Relaxed surfaces of DyCuIn (P-62m)

Miller indices refer to the conventional cell with roughly a = 7.4 Å, c = 3.9 Å. A slab's termination, or an adsorbate's site, needn't be the most stable one. Unless it was free, the lattice is the bulk crystal's, which may come from another functional.

A (11-21) slab (12 Cu, 12 Dy and 12 In atoms), relaxed in r2SCAN with the first 18 atoms held:
36
Lattice="8.4043 0 0 -1.5473 8.2606 0 0 0 24.7288" pbc="T T F"
In 0.038 0.046 10.381
Cu 1.77 2.132 10.353
Dy 4.9 5.903 10.835
In 4.349 2.654 11.009
In 1.808 4.763 11.009
Dy 7.453 3.007 11.453
Dy 1.583 7.879 11.453
Cu 5.972 0.445 11.694
Cu -0.662 5.952 11.694
Cu 3.54 4.264 13.035
In 1.808 2.178 13.063
Dy 6.67 8.035 13.517
In 6.119 4.786 13.691
In 3.578 6.895 13.691
Dy 4.9 1.751 14.135
Dy 0.819 5.139 14.135
Cu 7.742 2.577 14.376
Cu 1.108 8.084 14.376
Cu 0.005 0.006 7.746
In 5.191 6.254 7.729
In 2.601 0.553 8.199
In 0.065 2.659 8.199
Dy 3.148 3.792 8.252
Dy 5.708 0.911 8.734
Dy -0.156 5.778 8.734
Cu 6.021 3.9 9.027
Cu 2.725 6.636 9.027
Cu 5.309 6.395 15.744
In 3.624 4.365 15.992
Dy 1.596 1.923 16.118
In 6.982 0.715 16.477
In -0.583 6.994 16.477
Dy 6.673 3.887 16.704
Dy 2.592 7.275 16.704
Cu 4.494 1.871 16.792
Cu 1.012 4.761 16.792

A (20-21) slab (15 Cu, 15 Dy and 15 In atoms), relaxed in r2SCAN with the first 16 atoms held:
45
Lattice="7.4671 0 0 3.7335 10.0656 0 0 0 26.9355" pbc="T T F"
In 1.906 1.478 11.832
Dy 5.265 8.362 12.626
Cu 3.734 5.818 12.658
In 6.514 5.494 13.045
In 6.514 0.417 13.097
Dy 4.405 2.956 13.071
Cu 7.467 2.956 13.071
Cu 3.734 0.093 13.484
Dy 8.998 7.615 13.517
In 1.906 4.433 14.31
Dy 1.531 1.252 15.103
Cu 3.734 8.774 15.136
Dy 4.405 5.911 15.549
Cu 7.467 5.911 15.549
In 6.514 8.45 15.523
In 6.514 3.373 15.575
Dy 5.348 2.439 7.833
In 2.794 4.467 8.029
In 10.33 9.511 7.956
Cu 7.628 9.956 8.018
Cu 3.67 6.928 8.133
Dy 8.164 6.936 8.187
Dy 1.559 1.599 8.586
Cu 7.581 4.164 8.688
In 5.6 8.467 9.169
Cu 3.732 2.756 10.131
Dy 5.25 5.322 10.074
In 6.534 2.439 10.63
In 2.796 7.499 10.614
Cu 3.783 9.996 10.567
Dy 8.127 9.98 10.64
Cu 7.463 7.099 10.954
Dy 9.001 4.604 11.075
Dy 5.252 0.512 15.932
Cu 3.717 3.092 16.016
In 9.339 7.44 16.938
Cu 7.51 1.606 17.59
Dy 9.003 4.243 17.553
Dy 4.451 8.901 18.012
Cu 7.371 8.925 17.988
In 2.797 1.379 18.101
Cu 3.861 5.948 18.147
In 6.59 6.376 18.22
Dy 5.313 3.448 18.373
In 5.544 0.27 19.105

A (21-31) slab (15 Cu, 15 Dy and 15 In atoms), relaxed in r2SCAN with the first 18 atoms held:
45
Lattice="8.4043 0 0 0.2226 10.7334 0 0 0 25.5014" pbc="T T F"
Dy 6.67 9.242 10.818
Dy 3.13 0.576 10.923
Cu 5.972 1.436 10.95
Cu 3.54 5.47 11.294
In 3.578 8.181 11.272
Cu 1.108 9.504 11.638
In 1.808 3.457 11.843
In 6.119 6.139 11.799
Dy 0.819 6.592 12.141
Dy 8.217 1.243 12.883
Dy 4.9 3.311 12.987
Cu 7.742 4.171 13.014
In 5.125 0.183 13.336
Cu 5.31 8.205 13.358
Cu 2.655 1.505 13.702
In 3.578 6.192 13.907
In 7.888 8.874 13.864
Dy 2.589 9.326 14.205
In 2.57 0.719 7.772
In 6.984 8.77 7.778
Dy 5.655 0.985 8.132
Dy 4.898 6.543 8.85
Dy 1.592 8.556 8.866
Cu 4.471 9.448 8.937
In 1.776 5.416 9.104
Cu 1.703 2.744 9.26
In 4.311 3.43 9.54
Cu 7.777 6.822 9.592
In 0.054 0.686 9.654
Dy 7.448 3.862 10.122
Dy 1.59 3.972 14.915
Dy 6.667 6.015 14.994
Cu 1.132 6.961 15.095
Cu 6.853 0.237 15.476
In 6.966 2.949 15.583
Cu 4.431 4.176 15.801
In 0.969 0.982 16.072
Dy 4.104 1.388 16.204
In 5.34 9.001 16.153
Dy 3.296 6.6 16.925
Cu 2.767 9.577 16.861
Dy 8.401 8.741 16.984
Cu 2.478 3.793 17.38
In 0.294 5.47 17.463
Cu 6.381 6.784 17.553

A (0001) slab (9 Cu, 9 Dy and 9 In atoms), relaxed in r2SCAN with the first 9 atoms held:
27
Lattice="7.4671 0 0 -3.7335 6.4667 0 0 0 24.9819" pbc="T T F"
In 1.906 0 11.527
In -0.953 1.651 11.527
Cu 3.734 2.156 11.527
Cu 0 4.311 11.527
In 2.78 4.816 11.527
Cu 0 0 13.455
Dy 4.405 0 13.455
Dy 1.531 2.652 13.455
Dy -2.202 3.815 13.455
In 1.859 0 7.634
In -0.929 1.61 7.634
In 2.804 4.857 7.634
Cu 3.734 2.156 7.79
Cu 0 4.311 7.79
Dy 4.42 0 9.549
Dy 1.524 2.639 9.549
Dy -2.21 3.828 9.549
Cu 0 0 9.657
In 1.928 0 15.422
In -0.964 1.669 15.422
In 2.77 4.797 15.422
Cu 3.734 2.156 15.476
Cu 0 4.311 15.476
Dy 4.479 0 17.232
Dy 1.494 2.588 17.232
Dy -2.239 3.879 17.232
Cu 0 0 17.262
